Relaxed surfaces of CeCoSi (Pnma)

Miller indices refer to the conventional cell with roughly a = 7.0 Å, b = 4.2 Å, c = 7.1 Å. A slab's termination, or an adsorbate's site, needn't be the most stable one. Unless it was free, the lattice is the bulk crystal's, which may come from another functional.

A (101) slab (8 Ce, 8 Co and 8 Si atoms, net moment 2.1 μB), relaxed in RPBE:
24
Lattice="4.3057 0 0 0 9.8389 0 0 0 23.93" pbc="T T F"
Ce 1.076 3.539 7.843
Ce 3.229 8.688 7.936
Si 1.076 6.528 8.163
Co 3.229 1.743 8.851
Si 1.076 0.697 9.046
Co 3.229 6.127 9.179
Co 1.076 8.225 9.842
Si 3.229 3.788 9.884
Co 1.076 2.663 10.517
Si 3.229 7.667 10.964
Ce 1.076 5.55 11.061
Ce 3.229 0.864 11.213
Ce 1.076 8.975 12.716
Ce 3.229 4.289 12.869
Si 1.076 2.172 12.966
Co 3.229 7.176 13.413
Si 1.076 6.051 14.046
Co 3.229 1.614 14.088
Co 1.076 3.712 14.751
Si 3.229 9.142 14.884
Co 1.076 8.096 15.079
Si 3.229 3.311 15.767
Ce 1.076 1.151 15.994
Ce 3.229 6.3 16.087

A (101) slab with N added as an adsorbate (16 Ce, 16 Co, 1 N and 16 Si atoms, net moment 3.6 μB), relaxed in RPBE with the first 26 atoms held:
49
Lattice="8.6113 0 0 0 9.8389 0 0 0 23.93" pbc="T T F"
Ce 1.076 3.539 6.593
Ce 5.382 3.539 6.593
Ce 3.229 8.688 6.686
Ce 7.535 8.688 6.686
Si 1.076 6.528 6.913
Si 5.382 6.528 6.913
Co 3.229 1.743 7.601
Co 7.535 1.743 7.601
Si 1.076 0.697 7.796
Si 5.382 0.697 7.796
Co 3.229 6.127 7.929
Co 7.535 6.127 7.929
Si 3.229 3.788 8.634
Si 7.535 3.788 8.634
Co 1.076 8.225 8.592
Co 5.382 8.225 8.592
Co 1.076 2.663 9.267
Co 5.382 2.663 9.267
Si 3.229 7.667 9.714
Si 7.535 7.667 9.714
Ce 1.076 5.55 9.811
Ce 5.382 5.55 9.811
Ce 3.229 0.864 9.963
Ce 7.535 0.864 9.963
Ce 1.076 8.975 11.466
Ce 5.382 8.975 11.466
Ce 3.224 4.313 11.625
Ce 7.529 4.298 11.625
Si 1.08 2.175 11.738
Si 5.37 2.177 11.72
Co 3.269 7.215 12.117
Co 7.54 7.168 12.15
Co 7.526 1.669 12.833
Si 5.36 6.046 12.81
Si 1.097 6.065 12.79
Co 3.205 1.635 12.882
Co 1.082 3.725 13.503
Co 5.376 3.695 13.503
Si 3.294 9.195 13.637
Si 7.482 9.22 13.596
Co 5.395 8.126 13.759
Co 0.824 8.048 13.891
Si 7.573 3.313 14.534
Si 3.204 3.362 14.532
Ce 5.405 1.23 14.796
Ce 7.526 6.332 14.814
Ce 1.141 1.038 14.861
Ce 3.175 6.532 14.903
N 2.187 8.75 15.041
